Relaxed surfaces of Ca2TeO5 (C2/c)

Miller indices refer to the conventional cell with roughly a = 11.2 Å, b = 5.5 Å, c = 7.6 Å, beta = 109.7°. A slab's termination, or an adsorbate's site, needn't be the most stable one. Unless it was free, the lattice is the bulk crystal's, which may come from another functional.

A (11-2) slab (16 Ca, 40 O and 8 Te atoms), relaxed in r2SCAN:
64
Lattice="6.1628 0 0 -0.8864 11.1548 0 0 0 26.5939" pbc="T T F"
O 2.818 5.267 7.592
O 2.985 2.28 7.765
O 5.427 3.692 7.761
O 2.064 9.143 8.02
O -0.227 7.632 8.299
O 4.886 10.091 8.252
Ca 3.622 7.268 8.455
Ca 3.941 0.319 8.617
Te 3.69 3.865 8.551
Ca 0.558 5.422 8.601
Te 0.364 9.371 8.724
Ca 0.829 2.097 8.824
O 0.927 11.14 9.269
O 4.46 5.252 9.641
O 2.072 3.8 9.671
O 4.62 2.381 9.842
O 0.307 8.985 10.62
O 2.956 7.629 10.667
O 0.677 6.059 10.831
O 4.449 0.127 11.165
O 0.561 1.681 11.281
Ca 2.129 0.065 11.657
Te 4.905 1.939 11.703
Te 1.362 7.537 11.747
Ca 1.569 3.858 11.845
Ca 4.614 5.772 11.823
Ca 4.282 9.234 11.792
O 3.117 2.175 12.252
O 5.423 3.692 12.324
O 2.043 9.06 12.634
O -0.295 7.588 12.708
O 2.302 6.269 12.905
O 5.125 1.431 13.689
O 1.559 0.111 13.886
O 4.497 9.794 13.959
O 2.004 4.007 14.27
O 4.31 5.525 14.342
Ca -0.305 3.842 14.749
Te 6.065 0.162 14.847
Ca 2.813 1.927 14.771
Ca 2.258 9.62 14.802
Te 2.522 5.761 14.891
Ca 5.297 7.635 14.937
O 0.703 6.019 15.313
O 2.977 7.573 15.429
O 0.587 1.641 15.763
O 4.47 0.071 15.926
O 0.07 9.87 15.974
O 2.807 5.319 16.752
O 5.355 3.899 16.923
O 2.966 2.447 16.953
O -0.549 7.714 17.324
Ca 0.435 5.603 17.77
Te 0.014 9.483 17.87
Ca 0.706 2.277 17.993
Te 3.737 3.834 18.043
Ca 3.486 7.38 17.976
Ca 3.805 0.432 18.139
O 1.491 0.067 18.295
O 1.654 8.764 18.342
O 4.477 9.711 18.574
O 2 4.007 18.833
O 4.442 5.419 18.829
O 4.608 2.432 19.002

A (100) slab (8 Ca, 20 O and 4 Te atoms), relaxed in r2SCAN:
32
Lattice="5.4272 0 0 0 7.5037 0 0 0 23.8343" pbc="T T F"
Ca 2.95 1.889 7.762
Ca 2.477 5.641 7.762
O 1.339 3.483 7.945
O 4.088 7.235 7.945
O 1.341 0.294 7.95
O 4.087 4.046 7.95
Te 5.422 0.012 9.256
O 4.747 1.888 9.296
Te 0.005 3.764 9.256
O 0.68 5.64 9.296
O 1.23 0.285 10.675
O 1.311 3.497 10.664
O 4.197 4.037 10.675
O 4.116 7.249 10.664
Ca 2.83 1.871 11.183
Ca 2.597 5.623 11.183
Ca 0.116 3.745 12.651
Ca 5.311 7.497 12.651
O 1.483 1.579 13.16
O 4.025 2.119 13.17
O 3.944 5.331 13.16
O 1.403 5.871 13.17
O 2.033 3.728 14.538
O 3.394 7.48 14.538
Te 2.719 1.852 14.579
Te 2.708 5.604 14.579
O 1.373 1.57 15.884
O 4.053 2.133 15.89
O 4.054 5.322 15.884
O 1.374 5.885 15.89
Ca 0.237 3.727 16.072
Ca 5.19 7.479 16.072

A (10-2) slab (24 Ca, 60 O and 12 Te atoms), relaxed in r2SCAN:
96
Lattice="5.4272 0 0 0 20.839 0 0 0 24.964" pbc="T T F"
O 4.551 1.301 7.074
O 0.876 11.72 7.074
O 1.762 5.091 7.742
O 1.39 8.993 7.685
O 3.665 15.511 7.742
O 4.037 19.413 7.685
Ca 0.265 7.001 7.862
O 4.286 8.933 7.891
Ca 5.162 17.42 7.862
O 1.141 19.353 7.891
Ca 0.327 3.179 7.971
Te 0.081 10.33 7.983
Ca 5.101 13.599 7.971
Te 5.346 20.75 7.983
O 1.309 1.126 8.446
O 4.118 11.545 8.446
O 3.907 6.509 9.142
O 1.52 16.928 9.142
O 3.93 3.749 9.265
O 1.498 14.169 9.265
Te 2.603 5.173 9.465
Ca 2.693 8.612 9.541
Te 2.824 15.593 9.465
Ca 2.734 19.032 9.541
O 4.579 0.093 9.762
O 0.848 10.512 9.762
Ca 2.769 1.791 9.904
O 1.396 6.638 9.887
Ca 2.659 12.21 9.904
O 4.031 17.058 9.887
O 1.414 3.792 10.015
O 4.013 14.212 10.015
O 4.184 9.088 11.255
O 1.243 19.508 11.255
O 1.139 1.421 11.431
O 3.355 5.283 11.418
O 4.288 11.84 11.431
O 2.072 15.702 11.418
Ca 5.156 3.425 11.509
Ca 5.285 7.028 11.512
Ca 0.271 13.845 11.509
Ca 0.142 17.447 11.512
Te 5.355 0.008 11.686
Te 0.072 10.428 11.686
O 4.026 1.372 11.915
O 1.295 9.031 11.88
O 1.401 11.791 11.915
O 4.133 19.45 11.88
O 1.312 3.859 13.049
O 4.115 14.278 13.049
O 1.419 6.62 13.084
O 4.008 17.039 13.084
Te 2.642 5.222 13.278
Te 2.786 15.642 13.278
Ca 2.442 1.806 13.455
O 3.853 3.81 13.533
Ca 2.856 8.622 13.452
O 4.786 10.367 13.546
Ca 2.985 12.225 13.455
O 1.574 14.229 13.533
Ca 2.572 19.042 13.452
O 0.641 20.787 13.546
O 3.957 6.562 13.709
O 1.47 16.981 13.709
O 4.128 1.438 14.949
O 1.299 11.858 14.949
Ca 0.055 3.44 15.06
O 1.317 9.012 15.077
Ca 5.372 13.86 15.06
O 4.11 19.432 15.077
O 1.865 5.138 15.202
O 3.562 15.557 15.202
Ca 0.021 7.038 15.423
Ca 5.406 17.457 15.423
Te 5.317 0.057 15.5
Te 0.11 10.477 15.5
O 1.216 1.481 15.699
O 4.211 11.901 15.699
O 4.234 9.141 15.822
O 1.193 19.561 15.822
O 4.023 4.105 16.518
O 1.404 14.525 16.518
Ca 3.04 2.051 16.993
Te 2.633 5.32 16.981
Ca 2.387 12.471 16.993
Te 2.795 15.739 16.981
O 3.855 6.717 17.073
Ca 2.448 8.649 17.102
O 1.572 17.136 17.073
Ca 2.979 19.069 17.102
O 4.476 0.139 17.222
O 0.951 10.559 17.222
O 1.323 6.657 17.279
O 4.104 17.076 17.279
O 1.838 3.93 17.89
O 3.589 14.349 17.89
